Computed properties of Rb4BeAs2 (R-3m)

This crystal was built from Cs4BeP2 (R-3m; itself a constructed crystal) by replacing P by As, then replacing Cs by Rb.

Method
The geometry is from r2SCAN (our DFT code, 500 eV cutoff) under symmetry constraints. Single-point runs followed with the hybrid HSE06 (our DFT code) and the hybrid DD-PBE0+SOC (our DFT code). Values from PBEsol (our DFT code) follow a separate relaxation.

Computing times, on virtual CPUs of a shared AMD EPYC server
Method | k-points | One run
r2SCAN (our DFT code) | 6×6×6 | 66 s on 1 CPU
PBEsol (our DFT code) | 6×6×6 | 40 s on 1 CPU
r2SCAN+D3(BJ) (GPAW) | 6×6×6 | not given
HSE06 (our DFT code) | 3×3×3 | 54 s on 1 CPU
DD-PBE0+SOC (our DFT code) | 3×3×3 | 1.7 min on 4 CPUs
One run is the wall time to compute the 7-atom cell from scratch, at fixed geometry with those k-points, plus any analysis of its bands, orbitals and charges, which differs between methods. One run of DD-PBE0+SOC (our DFT code) leaves out the run for its permittivity.

DD-PBE0 is a dielectric-dependent global hybrid on PBE, whose share of exact exchange is 1/ε∞. By the cell's electronic permittivity in r2SCAN, 1/ε∞ is 23.6%.

Structure
The crystal is trigonal (R-3m). Its primitive cell in fractional coordinates:
a, b, c = 5.93, 5.93, 9.513 Å; α, β, γ = 90°, 108.16°, 120°
Be 0 0 0
As 0.1558 0.0779 0.2337
As 0.8442 0.9221 0.7663
Rb 0.4168 0.2084 0.6252
Rb 0.5832 0.7916 0.3748
Rb 0.7443 0.3722 0.1165
Rb 0.2557 0.6278 0.8835

Properties
Property | Method and value
Band gap (eV) | r2SCAN gives 1.12, HSE06 gives 1.37, PBEsol gives 0.74, DD-PBE0+SOC gives 1.93
Formation energy (eV/atom) | r2SCAN gives −0.541, PBEsol gives −0.366
Volume per atom (Å³) | r2SCAN gives 38.61, PBEsol gives 37.29
Bulk modulus (GPa) | PBEsol gives 15
Harmonic-mean electron mass (m_e) | r2SCAN gives 0.287, PBEsol gives 0.254
Harmonic-mean hole mass (m_e) | r2SCAN gives 1.94, PBEsol gives 1.65
Shear modulus (GPa) | PBEsol gives 7
Debye temperature from elasticity (K) | PBEsol gives 148
Highest TO phonon at Γ (cm⁻¹) | r2SCAN gives 781, PBEsol gives 767

In r2SCAN the gap is indirect; the valence edge is mainly As p; the conduction edge is mainly Rb s and As s.

Stability
At 0 K, r2SCAN finds no imaginary vibration at the zone centre.